Relaxed surfaces of FeOF (Pnma)

Miller indices refer to the conventional cell with roughly a = 18.7 Å, b = 3.0 Å, c = 4.8 Å. A slab's termination, or an adsorbate's site, needn't be the most stable one. Unless it was free, the lattice is the bulk crystal's, which may come from another functional.

A (410) slab (32 F, 32 Fe and 32 O atoms), relaxed in r2SCAN+U:
96
Lattice="4.7903 0 0 0 22.4828 0 0 0 23.4432" pbc="T T F"
F 2.734 7.261 6.92
F 4.451 18.502 6.92
O 3.901 4.52 7.127
O 3.285 15.761 7.127
O 3.302 10.144 7.181
O 3.884 21.386 7.181
F 3.502 1.678 7.26
F 3.684 12.919 7.26
Fe 2.592 5.519 7.821
Fe 4.594 16.761 7.821
Fe 2.7 0.024 7.915
Fe 4.485 11.265 7.915
Fe 4.725 3.159 8
Fe 2.348 8.871 8.038
Fe 2.461 14.401 8
Fe 0.047 20.112 8.038
O 1.523 4.064 8.539
O 0.872 15.305 8.539
F 1.057 1.28 8.578
O 0.821 9.809 8.63
F 1.339 12.522 8.578
O 1.574 21.051 8.63
F 1.356 6.906 8.859
F 1.039 18.147 8.859
F 3.471 0.062 9.74
O 3.943 2.855 9.703
F 3.389 5.628 9.654
O 3.256 8.538 9.694
F 3.715 11.303 9.74
O 3.242 14.096 9.703
F 3.796 16.869 9.654
O 3.929 19.779 9.694
Fe 2.419 3.807 10.242
Fe 4.767 15.049 10.242
Fe 4.737 9.519 10.325
Fe 2.448 20.761 10.325
Fe 0.129 1.401 10.504
Fe 2.267 12.642 10.504
Fe 2.273 7.169 10.632
Fe 0.122 18.41 10.632
O 1.545 2.401 11.168
F 1.453 5.326 11.242
F 1.338 10.884 11.193
O 0.85 13.643 11.168
F 0.942 16.567 11.242
F 1.057 22.126 11.193
O 0.827 8.145 11.283
O 1.568 19.386 11.283
O 3.963 1.171 12.159
F 3.338 3.99 12.201
F 3.733 9.674 12.249
O 3.223 12.413 12.159
F 3.848 15.231 12.201
F 3.452 20.915 12.249
O 3.245 6.915 12.274
O 3.941 18.157 12.274
Fe 2.517 2.148 12.81
Fe 4.668 13.389 12.81
Fe 4.662 7.916 12.938
Fe 2.524 19.157 12.938
Fe 2.342 11.039 13.117
Fe 0.053 22.28 13.117
Fe 2.371 5.509 13.199
Fe 0.024 16.751 13.199
O 1.534 0.779 13.748
O 0.847 6.462 13.739
F 1.32 9.255 13.702
O 0.861 12.02 13.748
O 1.549 17.703 13.739
F 1.076 20.496 13.702
F 1.4 3.689 13.788
F 0.995 14.93 13.788
F 3.433 2.409 14.584
F 3.752 13.651 14.584
O 3.217 10.749 14.812
O 3.969 21.99 14.812
O 3.267 5.253 14.903
F 3.734 8.036 14.866
O 3.918 16.494 14.903
F 3.452 19.278 14.866
Fe 2.443 0.447 15.404
Fe 0.065 6.158 15.441
Fe 4.742 11.689 15.404
Fe 2.331 17.4 15.441
Fe 2.09 9.294 15.528
Fe 0.305 20.535 15.528
Fe 2.197 3.798 15.621
Fe 0.198 15.039 15.621
F 1.288 7.64 16.182
F 1.107 18.882 16.182
O 0.889 4.798 16.315
O 0.906 10.416 16.262
O 1.506 16.04 16.315
O 1.489 21.657 16.262
F 2.054 2.057 16.523
F 0.341 13.298 16.523
